Relaxed structures: Im-3m Nb(110) on Pnma CaSnO3(001)

6 cells of Nb(110) on 1 of CaSnO3(001), with [1-1-1] along [100]; the film is strained by −0.4% and −2.3% in the plane and +2.2% along its normal. The learned potential PET-MAD placed the film on the substrate, for up to three pairs of terminations. DFT then relaxed up to 6 Å on each side of the interface, with the rest of the substrate held and the rest of the film rigid, and the same atoms of each slab alone.

The slab of Pnma CaSnO3(001) alone (14 Ca, 42 O and 14 Sn atoms), relaxed in r2SCAN+rVV10:
70
Lattice="5.6828 0 0 0 7.8854 0 0 0 32" pbc="T T F"
O 1.856 0.077 6.852
O 1.857 3.865 6.853
O 5.346 5.914 7.066
Ca 2.968 5.916 7.332
Ca 2.935 1.973 7.602
Sn 0.146 4.022 7.796
Sn 0.145 7.806 7.794
O 5.314 1.972 7.863
O 3.999 4.301 8.78
O 4.001 7.527 8.78
O 1.009 4.285 9.591
O 1.01 7.541 9.59
O 2.567 1.97 9.873
Sn 2.828 3.944 10.466
Ca 5.336 5.914 10.479
Sn 2.829 7.883 10.465
Ca 0.265 1.972 10.561
O 3.052 5.915 11.04
O 4.504 0.44 11.592
O 4.503 3.503 11.593
O 1.7 0.425 12.16
O 1.7 3.517 12.16
O 0.218 5.914 12.677
Sn 0 0 13.246
Ca 3.147 1.971 13.169
Sn 0 3.943 13.246
Ca 2.535 5.914 13.324
O 5.465 1.971 13.816
O 3.982 4.368 14.333
O 3.982 7.46 14.333
O 1.141 4.368 14.915
O 1.141 7.46 14.915
O 2.624 1.971 15.432
Ca 5.377 5.914 15.924
Sn 2.841 0 16.002
Sn 2.841 3.943 16.002
Ca 0.306 1.971 16.079
O 3.059 5.914 16.571
O 4.542 0.425 17.088
O 4.542 3.517 17.088
O 1.7 0.425 17.67
O 1.7 3.517 17.67
O 0.218 5.914 18.187
Ca 3.147 1.971 18.679
Sn 0 0 18.757
Sn 0 3.943 18.757
Ca 2.535 5.914 18.834
O 5.465 1.971 19.326
O 3.982 4.368 19.843
O 3.982 7.46 19.843
O 1.176 4.382 20.414
O 1.176 7.446 20.414
O 2.625 1.972 20.964
Ca 5.418 5.914 21.443
Sn 2.854 0.001 21.535
Ca 0.352 1.972 21.526
Sn 2.854 3.942 21.535
O 3.115 5.914 22.128
O 4.669 0.349 22.41
O 4.668 3.593 22.41
O 1.679 0.36 23.22
O 1.679 3.584 23.22
O 0.358 5.915 24.107
Sn 5.537 0.08 24.198
Sn 5.537 3.864 24.198
Ca 2.749 5.915 24.403
Ca 2.721 1.972 24.665
O 0.323 1.972 24.917
O 3.835 4.022 25.142
O 3.835 7.808 25.143

The strained slab of Im-3m Nb(110) alone (30 Nb atoms), relaxed in r2SCAN+rVV10:
30
Lattice="5.6828 0 0 0 7.8854 0 0 0 22.4" pbc="T T F"
Nb 2.45 1.147 6.579
Nb 5.293 1.146 6.578
Nb 0.558 3.775 6.578
Nb 3.397 3.776 6.578
Nb 1.503 6.403 6.577
Nb 4.345 6.403 6.578
Nb 1.504 2.458 8.842
Nb 4.346 2.458 8.842
Nb 2.451 5.087 8.842
Nb 5.292 5.087 8.842
Nb 0.557 7.715 8.842
Nb 3.398 7.715 8.842
Nb 2.452 1.143 11.198
Nb 5.294 1.143 11.198
Nb 0.558 3.772 11.198
Nb 3.399 3.772 11.198
Nb 1.505 6.4 11.198
Nb 4.346 6.4 11.198
Nb 1.505 2.46 13.583
Nb 4.346 2.46 13.583
Nb 2.452 5.088 13.583
Nb 5.293 5.088 13.583
Nb 0.558 7.717 13.583
Nb 3.399 7.717 13.583
Nb 2.451 1.145 15.849
Nb 5.292 1.145 15.849
Nb 0.556 3.773 15.849
Nb 3.398 3.773 15.849
Nb 1.504 6.402 15.849
Nb 4.345 6.402 15.849
